Relaxed structures: R3c BiFeO3(11-20) on P-3m1 BaMg2Sb2(10-11)

2 cells of BiFeO3(11-20) on 2 of BaMg2Sb2(10-11), with [1-100] along [2-1-1-3]; the film is strained by +3.9% and −4.6% in the plane and +1.2% along its normal. The learned potential PET-MAD placed the film on the substrate, for up to three pairs of terminations. DFT then relaxed up to 6 Å on each side of the interface, with the rest of the substrate held and the rest of the film rigid, and the same atoms of each slab alone.

The strained slab of R3c BiFeO3(11-20) alone (28 Bi, 28 Fe and 84 O atoms), relaxed in r2SCAN+rVV10:
140
Lattice="2.3879 9.1385 0 -9.5518 0 0 0 0 33.6" pbc="T T F"
Bi -4.618 6.873 6.894
O -6.658 6.318 6.979
O -3.201 8.614 7.477
O -3.981 1.761 7.737
O -4.498 4.903 7.737
O 1.207 8.979 7.722
Bi -6.809 4.526 8.172
O 0.878 5.819 8.253
O -1.734 3.615 8.393
Fe -7.517 7.439 8.429
Bi -1.106 8.993 8.373
Fe -3.601 3.394 8.464
O -5.588 8.083 8.529
Bi -0.523 1.614 8.835
Fe -6.528 0.087 8.941
Fe -0.506 4.874 8.989
O -2.327 1.171 9.904
O -6.893 1.656 9.883
O -6.422 5.589 9.895
O 0.486 3.759 10.146
O -1.114 6.178 10.133
O -4.333 3.449 10.21
O -2.808 8.645 10.202
O 1.659 7.872 10.295
O 0.156 1.095 10.945
O -3.552 5.762 11.191
Fe -5.314 4.909 11.257
Fe -8.206 2.606 11.377
Fe -2.303 7.193 11.362
Fe -1.648 0.232 11.465
Bi -5.281 1.654 11.456
Bi 0.695 6.163 11.492
Bi -5.864 8.297 11.495
Bi -2.367 3.953 11.554
O -6.517 3.463 11.862
O -0.519 7.996 11.905
O -7.17 0.869 12.606
O -1.237 5.476 12.722
O -5.754 6.149 12.749
O -2.104 1.515 12.8
O 2.062 8.373 12.919
O -3.963 3.761 12.98
O 0.63 3.186 13.103
O -2.952 7.755 13.103
O -4.65 1.062 13.909
O 1.32 5.631 13.909
Fe -6.394 0.182 14.277
Bi -0.462 1.44 14.264
Fe -3.408 2.466 14.291
Bi -7.029 3.725 14.306
Fe -0.424 4.751 14.277
Bi -4.044 6.009 14.264
Fe -6.99 7.035 14.291
Bi -1.059 8.295 14.306
O -1.665 3.348 14.658
O -5.246 7.917 14.658
O -2.356 0.904 15.464
O -5.938 5.473 15.464
O -6.936 1.502 15.585
O -0.966 6.072 15.585
O 0.828 3.788 15.796
O -2.754 8.357 15.796
O -4.146 3.186 15.915
O 1.824 7.755 15.915
O 0.126 1.062 16.721
O -3.456 5.631 16.721
Fe -1.618 0.182 17.089
Bi -5.238 1.44 17.075
Fe -8.184 2.466 17.103
Bi -2.253 3.725 17.117
Fe -5.2 4.751 17.089
Bi 0.732 6.009 17.075
Fe -2.214 7.035 17.103
Bi -5.835 8.295 17.117
O -6.44 3.348 17.47
O -0.47 7.917 17.47
O -7.132 0.904 18.276
O -1.162 5.473 18.276
O -2.16 1.502 18.396
O -5.742 6.072 18.396
O -3.948 3.788 18.607
O 2.022 8.357 18.607
O 0.63 3.186 18.727
O -2.952 7.755 18.727
O -4.65 1.062 19.532
O 1.32 5.631 19.532
Fe -6.394 0.182 19.901
Bi -0.462 1.44 19.887
Fe -3.408 2.466 19.914
Bi -7.029 3.725 19.929
Fe -0.424 4.751 19.901
Bi -4.044 6.009 19.887
Fe -6.99 7.035 19.914
Bi -1.059 8.295 19.929
O -1.665 3.348 20.281
O -5.246 7.917 20.281
O -2.356 0.904 21.087
O -5.938 5.473 21.087
O -6.936 1.502 21.208
O -0.966 6.072 21.208
O 0.835 3.753 21.382
O -2.747 8.322 21.382
O -4.167 3.153 21.54
O 1.803 7.722 21.54
O 0.057 1.049 22.363
O -3.524 5.618 22.363
Fe -1.654 0.28 22.739
Bi -5.295 1.485 22.677
Fe -8.243 2.468 22.738
Fe -5.236 4.849 22.739
Bi 0.674 6.054 22.677
Fe -2.274 7.037 22.738
Bi -2.288 3.757 22.779
Bi -5.87 8.326 22.779
O -6.414 3.412 23.095
O -0.444 7.981 23.095
O -7.256 1.059 23.808
O -1.286 5.628 23.808
O -2.205 1.59 24.027
O -5.787 6.159 24.027
O 0.591 3.305 24.249
O -2.991 7.874 24.249
O -3.918 3.771 24.359
O 2.051 8.34 24.359
Bi -7.152 3.919 25.419
Bi -1.182 8.488 25.419
O -4.975 1.185 25.494
Fe -3.454 2.407 25.488
O 0.995 5.754 25.494
Fe -7.035 6.977 25.488
Fe -6.813 0.772 25.634
Fe -0.843 5.341 25.634
Bi -0.564 1.812 25.74
Bi -4.146 6.381 25.74
O -1.474 3.697 26.059
O -5.056 8.266 26.059
O -7.669 2.139 26.532
O -1.7 6.709 26.532
O -2.554 1.369 26.671
O -6.136 5.938 26.671

The interface (12 Ba, 28 Bi, 28 Fe, 24 Mg, 84 O and 24 Sb atoms), relaxed in r2SCAN+rVV10:
200
Lattice="2.3879 9.1385 0 -9.5518 0 0 0 0 56" pbc="T T F"
Mg -7.162 4.942 7.455
Mg -2.386 4.942 7.455
Sb -4.773 6.345 7.813
Sb 0.003 6.345 7.813
Ba -7.161 8.935 8.038
Ba -2.385 8.935 8.038
Sb -7.162 2.319 8.29
Sb -2.386 2.319 8.29
Mg -4.773 3.673 9.191
Mg 0.003 3.673 9.191
Mg -4.773 6.783 10.68
Mg 0.003 6.783 10.68
Sb -7.164 8.212 11.491
Sb -2.388 8.212 11.491
Ba -7.164 1.651 11.758
Ba -2.388 1.651 11.758
Sb -4.776 4.226 11.998
Sb 0 4.226 11.998
Mg -7.164 5.632 12.83
Mg -2.388 5.632 12.83
Mg -7.164 8.68 14.375
Mg -2.388 8.68 14.375
Sb -7.164 0.948 15.207
Sb -2.388 0.948 15.207
Ba -4.776 3.523 15.447
Ba 0 3.523 15.447
Sb -7.164 6.098 15.686
Sb -2.388 6.098 15.686
Mg -4.776 7.504 16.518
Mg 0 7.504 16.518
Mg -7.164 1.413 18.063
Mg -2.388 1.413 18.063
Sb -4.776 2.82 18.896
Sb 0 2.82 18.896
Ba -7.164 5.395 19.135
Ba -2.388 5.395 19.135
Sb -4.776 7.97 19.374
Sb 0 7.97 19.374
Mg -4.776 0.237 20.206
Mg 0 0.237 20.206
Mg -4.776 3.285 21.751
Mg 0 3.285 21.751
Sb -7.164 4.692 22.584
Sb -2.388 4.692 22.584
Ba -4.794 7.313 22.785
Ba 0.02 7.269 22.871
Sb -4.756 0.682 23.073
Sb -0.039 0.7 23.093
Mg -7.177 2.027 23.835
Mg -2.403 2.114 23.943
Mg -7.284 5.047 25.385
Mg -2.331 5.16 25.443
Sb -4.808 6.612 26.182
Sb 0.048 6.484 26.322
Sb -7.214 2.366 26.627
Ba -2.289 9.02 26.619
Sb -2.55 2.678 26.866
Ba -0.258 0.062 27.083
Mg -5.056 3.935 27.359
Mg 0.033 3.882 27.364
O -2.04 0.018 29.017
O -5.754 4.817 28.987
Bi -4.641 6.863 29.093
O -2.553 7.727 29.196
O 0.322 3.755 29.293
O -9.002 0.423 29.738
O -3.333 5.194 29.81
Bi -3.774 0.159 30.234
Bi -7.622 4.881 30.253
Bi -1.303 2.923 30.412
Fe 1.458 8.683 30.507
Fe -7.848 1.556 30.621
O -6.605 2.995 30.612
Fe -4.754 4.076 30.578
Fe -1.955 6.306 30.574
O -0.402 7.444 30.841
O -1.266 4.738 31.621
O -1.895 0.766 31.67
O -5.579 5.287 31.705
O 0.451 2.501 31.779
O -3.82 2.986 31.809
O -7.059 0.418 31.899
O -7.414 7.625 31.989
O -2.808 6.91 32.116
O 1.324 5.174 32.721
O -4.527 0.559 32.817
Fe -2.804 1.45 33.201
Bi -5.784 2.339 33.202
Fe 0.114 3.758 33.241
Fe -6.421 6.025 33.17
Bi 0.183 7.076 33.18
Fe -3.436 8.287 33.172
Bi -8.778 0.102 33.315
Bi -2.874 4.763 33.295
O -1.621 2.905 33.606
O -5.181 7.469 33.641
O -0.925 5.327 34.365
O -6.784 0.771 34.494
O -2.311 0.205 34.577
O -5.945 4.77 34.561
O -4.116 2.506 34.663
O -7.682 7.069 34.692
O -8.672 3.051 34.877
O -2.702 7.62 34.877
O -9.361 0.606 35.683
O -3.392 5.175 35.683
Bi -3.998 0.228 36.038
Bi -7.58 4.797 36.038
Fe -7.618 1.486 36.051
Bi -1.013 2.512 36.079
Fe -4.634 3.772 36.065
Fe -1.648 6.055 36.051
Bi -4.595 7.081 36.079
Fe 1.336 8.341 36.065
O -6.377 2.889 36.432
O -0.407 7.459 36.432
O -2.104 0.764 37.238
O -5.686 5.333 37.238
O -7.075 0.165 37.359
O -1.105 4.735 37.359
O -8.87 2.449 37.57
O -2.9 7.019 37.57
O -3.896 3.051 37.689
O -7.478 7.62 37.689
O -4.586 0.606 38.495
O -8.168 5.175 38.495
Bi -8.774 0.228 38.849
Bi -2.804 4.797 38.849
Fe -2.842 1.486 38.863
Bi -5.789 2.512 38.891
Fe 0.142 3.772 38.876
Fe -6.424 6.055 38.863
Bi 0.181 7.081 38.891
Fe -3.44 8.341 38.876
O -1.601 2.889 39.244
O -5.183 7.459 39.244
O -6.88 0.764 40.05
O -0.91 5.333 40.05
O -2.3 0.165 40.17
O -5.881 4.735 40.17
O -4.094 2.449 40.381
O -7.676 7.019 40.381
O -8.672 3.051 40.5
O -2.702 7.62 40.5
O -9.361 0.606 41.306
O -3.392 5.175 41.306
Bi -3.998 0.228 41.661
Fe -7.618 1.486 41.675
Bi -1.013 2.512 41.703
Fe -4.634 3.772 41.688
Bi -7.58 4.797 41.661
Fe -1.648 6.055 41.675
Bi -4.595 7.081 41.703
Fe 1.336 8.341 41.688
O -6.377 2.889 42.055
O -0.407 7.459 42.055
O -2.104 0.764 42.861
O -5.686 5.333 42.861
O -7.075 0.165 42.982
O -1.105 4.735 42.982
O -8.861 2.479 43.139
O -2.891 7.048 43.139
O -3.861 3.015 43.262
O -7.443 7.584 43.262
O -4.595 0.608 44.1
O -8.177 5.178 44.1
Bi -8.749 0.094 44.433
Bi -2.779 4.664 44.433
Fe -2.85 1.459 44.512
Bi -5.804 2.415 44.469
Fe 0.183 3.718 44.511
Fe -6.431 6.028 44.512
Bi 0.166 6.985 44.469
Fe -3.399 8.287 44.511
O -1.559 2.85 44.842
O -5.141 7.419 44.842
O -2.415 0.181 45.831
O -6.805 0.677 45.753
O -5.997 4.75 45.831
O -0.835 5.246 45.753
O -4.073 2.55 45.927
O -7.655 7.12 45.927
O -8.464 3.084 46.019
O -2.494 7.653 46.019
O -9.31 0.591 46.919
O -3.34 5.16 46.919
Fe -7.671 1.666 47.095
Fe -4.759 3.872 47.071
Fe -1.702 6.235 47.095
Fe 1.211 8.441 47.071
Bi -0.958 2.309 47.575
Bi -7.534 4.546 47.564
Bi -4.54 6.878 47.575
Bi -1.564 9.115 47.564
O -6.244 2.793 47.654
O -0.274 7.363 47.654
O -1.877 0.554 48.421
O -5.459 5.123 48.421
O -8.653 2.544 48.551
O -2.683 7.114 48.551

The strained slab of R3c BiFeO3(11-20) alone (28 Bi, 28 Fe and 84 O atoms), relaxed in r2SCAN+rVV10:
140
Lattice="2.3879 9.1385 0 -9.5518 0 0 0 0 33.6" pbc="T T F"
O 0.406 8.971 7.004
O -5.808 5.149 7.088
O 0.529 3.618 7.159
O -2.465 7.249 7.257
O -9.068 0.642 7.912
O -3.311 4.904 7.976
Bi -4.598 6.674 8.037
Bi -1.376 8.921 8.018
Bi -7.627 4.795 8.189
Bi -0.923 2.624 8.267
O -6.442 2.901 8.459
Fe 1.516 8.587 8.476
Fe -4.731 3.811 8.595
Fe -1.778 5.977 8.599
Fe -7.66 1.478 8.725
O -0.29 7.2 8.838
O -1.783 0.592 9.709
O -1.137 4.487 9.654
O -5.358 5.228 9.748
O -6.984 0.181 9.868
O -8.892 2.46 9.851
O -3.794 2.82 9.917
O -7.251 7.498 9.892
O -2.815 6.769 10.012
O -8.146 5.122 10.844
O -4.497 0.448 10.895
Fe -2.743 1.32 11.123
Fe 0.153 3.708 11.247
Fe -6.363 5.927 11.189
Bi 0.245 6.997 11.193
Fe -3.362 8.159 11.163
Bi -5.715 2.228 11.288
Bi -2.828 4.576 11.281
Bi -6.36 9.109 11.321
O -1.566 2.778 11.661
O -5.114 7.361 11.655
O -0.888 5.291 12.359
O -6.789 0.689 12.501
O -2.295 0.136 12.596
O -5.905 4.692 12.582
O -4.097 2.443 12.71
O -7.599 7.08 12.666
O -8.65 2.998 12.886
O -2.681 7.567 12.886
O -9.34 0.553 13.692
O -3.37 5.122 13.692
Bi -3.977 0.175 14.046
Bi -7.559 4.744 14.046
Fe -7.597 1.433 14.06
Bi -0.992 2.459 14.088
Fe -4.613 3.719 14.074
Fe -1.627 6.002 14.06
Bi -4.574 7.028 14.088
Fe 1.357 8.288 14.074
O -6.356 2.837 14.441
O -0.386 7.406 14.441
O -2.083 0.711 15.247
O -5.665 5.28 15.247
O -7.054 0.113 15.367
O -1.084 4.682 15.367
O -8.849 2.397 15.578
O -2.879 6.966 15.578
O -3.874 2.998 15.698
O -7.456 7.567 15.698
O -4.564 0.553 16.503
O -8.146 5.122 16.503
Bi -8.753 0.175 16.858
Fe -2.821 1.433 16.872
Bi -5.768 2.459 16.9
Fe 0.163 3.719 16.885
Bi -2.783 4.744 16.858
Fe -6.403 6.002 16.872
Bi 0.202 7.028 16.9
Fe -3.419 8.288 16.885
O -1.58 2.837 17.252
O -5.162 7.406 17.252
O -6.859 0.711 18.059
O -0.889 5.28 18.059
O -2.278 0.113 18.179
O -5.86 4.682 18.179
O -4.073 2.397 18.39
O -7.655 6.966 18.39
O -8.65 2.998 18.509
O -2.681 7.567 18.509
O -9.34 0.553 19.315
O -3.37 5.122 19.315
Bi -3.977 0.175 19.669
Fe -7.597 1.433 19.683
Bi -0.992 2.459 19.711
Fe -4.613 3.719 19.697
Bi -7.559 4.744 19.669
Fe -1.627 6.002 19.683
Bi -4.574 7.028 19.711
Fe 1.357 8.288 19.697
O -6.356 2.837 20.064
O -0.386 7.406 20.064
O -2.083 0.711 20.87
O -5.665 5.28 20.87
O -7.054 0.113 20.991
O -1.084 4.682 20.991
O -8.84 2.426 21.148
O -2.87 6.995 21.148
O -3.84 2.962 21.271
O -7.422 7.531 21.271
O -4.574 0.555 22.109
O -8.156 5.125 22.109
Bi -8.728 0.042 22.442
Bi -2.758 4.611 22.442
Fe -2.828 1.406 22.521
Bi -5.783 2.362 22.478
Fe 0.204 3.665 22.52
Fe -6.41 5.976 22.521
Bi 0.187 6.932 22.478
Fe -3.378 8.234 22.52
O -1.538 2.797 22.851
O -5.12 7.366 22.851
O -2.394 0.128 23.839
O -6.783 0.624 23.761
O -5.976 4.697 23.839
O -0.814 5.193 23.761
O -4.051 2.498 23.936
O -7.633 7.067 23.936
O -8.443 3.031 24.027
O -2.473 7.6 24.027
O -9.289 0.538 24.927
O -3.319 5.107 24.927
Fe -7.65 1.613 25.103
Fe -4.738 3.819 25.079
Fe -1.68 6.183 25.103
Fe 1.232 8.389 25.079
Bi -0.937 2.256 25.584
Bi -7.513 4.493 25.573
Bi -4.519 6.825 25.584
Bi -1.543 9.062 25.573
O -6.223 2.74 25.662
O -0.253 7.31 25.662
O -1.856 0.501 26.429
O -5.438 5.07 26.429
O -8.631 2.491 26.56
O -2.662 7.061 26.56

The interface (12 Ba, 28 Bi, 28 Fe, 24 Mg, 84 O and 24 Sb atoms), relaxed in r2SCAN+rVV10:
200
Lattice="2.3879 9.1385 0 -9.5518 0 0 0 0 53.76" pbc="T T F"
Mg -7.162 4.942 6.633
Mg -2.386 4.942 6.633
Sb -4.773 6.345 6.99
Sb 0.003 6.345 6.99
Ba -7.161 8.935 7.216
Ba -2.385 8.935 7.216
Sb -7.162 2.319 7.467
Sb -2.386 2.319 7.467
Mg -4.773 3.673 8.369
Mg 0.003 3.673 8.369
Mg -4.773 6.783 9.857
Mg 0.003 6.783 9.857
Sb -7.164 8.212 10.668
Sb -2.388 8.212 10.668
Ba -7.164 1.651 10.936
Ba -2.388 1.651 10.936
Sb -4.776 4.226 11.175
Sb 0 4.226 11.175
Mg -7.164 5.632 12.007
Mg -2.388 5.632 12.007
Mg -7.164 8.68 13.552
Mg -2.388 8.68 13.552
Sb -7.164 0.948 14.385
Sb -2.388 0.948 14.385
Ba -4.776 3.523 14.624
Ba 0 3.523 14.624
Sb -7.164 6.098 14.863
Sb -2.388 6.098 14.863
Mg -4.776 7.504 15.695
Mg 0 7.504 15.695
Mg -7.164 1.413 17.241
Mg -2.388 1.413 17.241
Sb -4.776 2.82 18.073
Sb 0 2.82 18.073
Ba -7.164 5.395 18.312
Ba -2.388 5.395 18.312
Sb -4.776 7.97 18.551
Sb 0 7.97 18.551
Mg -4.776 0.237 19.384
Mg 0 0.237 19.384
Mg -4.776 3.285 20.929
Mg 0 3.285 20.929
Sb -7.164 4.692 21.761
Sb -2.388 4.692 21.761
Ba -4.791 7.297 21.939
Ba 0 7.26 22.062
Sb -4.785 0.683 22.249
Sb -0.001 0.731 22.301
Mg -2.427 2.103 22.966
Mg -7.121 2.098 23.093
Mg -2.489 5.288 24.546
Mg -7.203 5.175 24.605
Sb -4.964 6.752 25.241
Sb -0.009 6.5 25.608
Sb -2.637 2.662 25.752
Ba -0.21 0.046 25.86
Ba -2.426 8.978 25.897
Sb -7.192 2.472 26.163
Mg -0.155 3.811 26.408
Mg -4.56 4.585 26.789
O -5.808 3.505 27.761
O -3.938 0.686 28.227
O -0.533 3.562 28.316
O -3.821 8.076 28.332
O -3.497 5.085 28.37
O -0.758 0.348 28.599
Bi -2.623 3.175 28.869
Bi -5.928 0.868 29.142
Fe -0.205 8.915 29.139
Fe 0.419 1.877 29.189
Fe -2.964 6.666 29.214
O -1.143 7.246 29.337
Bi -6.539 7.693 29.308
Fe -6.059 3.947 29.511
Bi 0.142 5.356 29.491
O -7.702 3.065 29.731
O -8.044 0.1 30.447
O -1.738 4.81 30.431
O -6.248 5.6 30.439
O -2.878 0.733 30.734
O 1.371 7.561 30.696
O -4.861 3.132 30.757
O -3.688 7.01 30.947
O -0.25 2.401 31.074
O -5.406 0.369 31.502
O 0.644 4.928 31.667
Fe -4.179 1.84 32.011
Bi -1.22 0.718 32.106
Bi -7.821 2.961 32.091
Fe -1.183 3.996 32.111
Bi -4.722 5.312 32.098
Bi -1.759 7.666 32.138
Fe -4.718 8.594 32.053
Fe -7.651 6.341 32.155
O -2.474 2.652 32.528
O -5.929 7.186 32.546
O -6.703 4.776 33.222
O -3.248 0.198 33.35
O -7.655 0.749 33.39
O -1.677 5.39 33.386
O 0.076 3.138 33.638
O -3.421 7.691 33.555
O -4.911 2.509 33.742
O 1.059 7.078 33.742
O -0.64 0.385 34.548
O -4.221 4.954 34.548
Bi -6.003 0.762 34.902
Fe -8.949 1.788 34.93
Bi -3.018 3.048 34.944
Fe -5.965 4.074 34.916
Bi -0.033 5.332 34.902
Fe -2.979 6.357 34.93
Bi -6.6 7.617 34.944
Fe 0.005 8.643 34.916
O -7.206 2.67 35.297
O -1.236 7.239 35.297
O -7.897 0.227 36.103
O -1.927 4.796 36.103
O -2.926 0.825 36.224
O -6.508 5.394 36.224
O -4.713 3.11 36.434
O 1.257 7.679 36.434
O -0.135 2.509 36.554
O -3.717 7.078 36.554
O -5.415 0.385 37.359
O 0.554 4.954 37.359
Bi -1.227 0.762 37.714
Fe -4.173 1.788 37.741
Fe -1.189 4.074 37.728
Bi -4.809 5.332 37.714
Fe -7.755 6.357 37.741
Fe -4.771 8.643 37.728
Bi -7.794 3.048 37.756
Bi -1.824 7.617 37.756
O -2.43 2.67 38.108
O -6.012 7.239 38.108
O -3.121 0.227 38.915
O -6.703 4.796 38.915
O -7.702 0.825 39.035
O -1.732 5.394 39.035
O 0.063 3.11 39.246
O -3.519 7.679 39.246
O -4.911 2.509 39.365
O 1.059 7.078 39.365
O -0.64 0.385 40.171
O -4.221 4.954 40.171
Bi -6.003 0.762 40.525
Fe -5.965 4.074 40.539
Bi -0.033 5.332 40.525
Fe 0.005 8.643 40.539
Fe -8.949 1.788 40.553
Bi -3.018 3.048 40.567
Fe -2.979 6.357 40.553
Bi -6.6 7.617 40.567
O -7.206 2.67 40.92
O -1.236 7.239 40.92
O -7.897 0.227 41.726
O -1.927 4.796 41.726
O -2.926 0.825 41.847
O -6.508 5.394 41.847
O -4.703 3.153 42.044
O 1.267 7.722 42.044
O -0.214 2.469 42.13
O -3.796 7.038 42.13
O -5.481 0.445 42.902
O 0.489 5.014 42.902
Bi -1.323 0.893 43.317
Bi -4.905 5.463 43.317
Fe -4.328 1.875 43.426
Bi -7.838 3.12 43.36
Fe -1.231 4.205 43.413
Fe 1.642 6.444 43.426
Bi -1.868 7.689 43.36
Fe -4.813 8.774 43.413
O -2.541 2.781 43.834
O -6.122 7.351 43.834
O -3.358 0.41 44.489
O -6.94 4.979 44.489
O -7.782 0.91 44.709
O -0.037 3.172 44.657
O -1.812 5.479 44.709
O -3.619 7.741 44.657
O -5.262 2.675 44.872
O 0.708 7.244 44.872
Bi -3.186 3.462 46.108
Bi -6.768 8.031 46.108
Fe -2.991 0.229 46.301
Bi -6.3 1.358 46.279
Fe -6.573 4.798 46.301
Bi -0.33 5.927 46.279
O -1.064 0.813 46.377
Fe -0.072 2.521 46.373
O -4.646 5.383 46.377
Fe -3.654 7.09 46.373
O -7.602 3.102 46.683
O -1.632 7.672 46.683
O -3.826 1.616 47.118
O -7.408 6.185 47.118
O -1.213 3.665 47.182
O -4.795 8.235 47.182

The strained slab of R3c BiFeO3(11-20) alone (28 Bi, 28 Fe and 84 O atoms), relaxed in r2SCAN+rVV10:
140
Lattice="2.3879 9.1385 0 -9.5518 0 0 0 0 33.6" pbc="T T F"
O -3.892 0.972 7.298
O -5.42 3.389 7.269
O -3.397 5.501 7.322
O -4.209 8.449 7.384
O -0.942 3.583 7.581
O -0.899 0.537 7.951
Bi -5.819 1.154 8.115
Bi -3.214 3.593 8.062
Fe -3.252 7.082 8.187
Fe -0.34 9.114 8.306
Fe -0.008 2.194 8.425
O -1.372 7.48 8.434
Bi -6.722 7.971 8.482
O -7.911 3.061 8.627
Bi -0.281 5.446 8.626
Fe -6.342 4.054 8.669
O -6.482 5.669 9.628
O -8.325 0.285 9.731
O -2.047 4.951 9.725
O -3.088 0.871 9.923
O 1.158 7.694 9.886
O -5.091 3.289 10.012
O -3.953 7.208 9.996
O -0.467 2.538 10.234
O 0.457 4.992 10.74
O -5.561 0.467 10.779
Fe -4.349 1.94 11.189
Bi -4.898 5.47 11.232
Bi -1.983 7.764 11.25
Fe -4.907 8.717 11.169
Bi -1.407 0.754 11.277
Bi -7.959 3.039 11.3
Fe -1.365 4.065 11.299
Fe -7.844 6.419 11.253
O -2.635 2.72 11.734
O -6.126 7.281 11.713
O -6.869 4.775 12.38
O -3.341 0.198 12.506
O -7.788 0.861 12.569
O -1.804 5.409 12.604
O -3.594 7.682 12.716
O -0.02 3.171 12.781
O -5.04 2.525 12.913
O 0.93 7.094 12.913
O -0.768 0.401 13.719
O -4.35 4.97 13.719
Bi -6.132 0.778 14.074
Fe -9.078 1.804 14.101
Bi -3.147 3.064 14.115
Fe -6.094 4.09 14.088
Bi -0.162 5.348 14.074
Fe -3.108 6.373 14.101
Bi -6.729 7.633 14.115
Fe -0.124 8.659 14.088
O -7.334 2.686 14.468
O -1.365 7.255 14.468
O -8.026 0.243 15.274
O -2.056 4.812 15.274
O -3.055 0.841 15.395
O -6.636 5.41 15.395
O -4.842 3.126 15.606
O 1.128 7.695 15.606
O -0.264 2.525 15.725
O -3.846 7.094 15.725
O -5.544 0.401 16.531
O 0.426 4.97 16.531
Bi -1.356 0.778 16.885
Fe -4.302 1.804 16.913
Bi -7.923 3.064 16.927
Fe -1.318 4.09 16.899
Bi -4.938 5.348 16.885
Fe -7.884 6.373 16.913
Bi -1.953 7.633 16.927
Fe -4.9 8.659 16.899
O -2.559 2.686 17.28
O -6.141 7.255 17.28
O -3.25 0.243 18.086
O -6.832 4.812 18.086
O -7.83 0.841 18.206
O -1.861 5.41 18.206
O -0.066 3.126 18.417
O -3.648 7.695 18.417
O -5.04 2.525 18.537
O 0.93 7.094 18.537
O -0.768 0.401 19.342
O -4.35 4.97 19.342
Bi -6.132 0.778 19.697
Fe -9.078 1.804 19.724
Bi -3.147 3.064 19.738
Fe -6.094 4.09 19.71
Bi -0.162 5.348 19.697
Fe -3.108 6.373 19.724
Bi -6.729 7.633 19.738
Fe -0.124 8.659 19.71
O -7.334 2.686 20.091
O -1.365 7.255 20.091
O -8.026 0.243 20.898
O -2.056 4.812 20.898
O -3.055 0.841 21.018
O -6.636 5.41 21.018
O -4.832 3.168 21.215
O 1.138 7.738 21.215
O -0.343 2.485 21.301
O -3.925 7.054 21.301
O -5.61 0.461 22.073
O 0.36 5.03 22.073
Bi -1.452 0.909 22.489
Bi -7.967 3.136 22.531
Bi -5.034 5.479 22.489
Bi -1.997 7.705 22.531
Fe -4.457 1.89 22.597
Fe -1.36 4.22 22.584
Fe 1.513 6.46 22.597
Fe -4.942 8.79 22.584
O -2.669 2.797 23.006
O -6.251 7.367 23.006
O -3.487 0.426 23.661
O -7.069 4.995 23.661
O -0.166 3.188 23.828
O -3.748 7.757 23.828
O -7.911 0.925 23.881
O -1.941 5.495 23.881
O -5.391 2.691 24.044
O 0.579 7.26 24.044
Bi -3.315 3.478 25.279
Bi -6.896 8.047 25.279
Bi -6.429 1.374 25.45
Bi -0.459 5.943 25.45
Fe -3.12 0.245 25.472
O -1.193 0.829 25.548
Fe -0.2 2.537 25.544
Fe -6.702 4.814 25.472
O -4.775 5.398 25.548
Fe -3.782 7.106 25.544
O -7.731 3.118 25.855
O -1.761 7.688 25.855
O -3.955 1.631 26.289
O -7.537 6.201 26.289
O -1.341 3.681 26.354
O -4.923 8.251 26.354
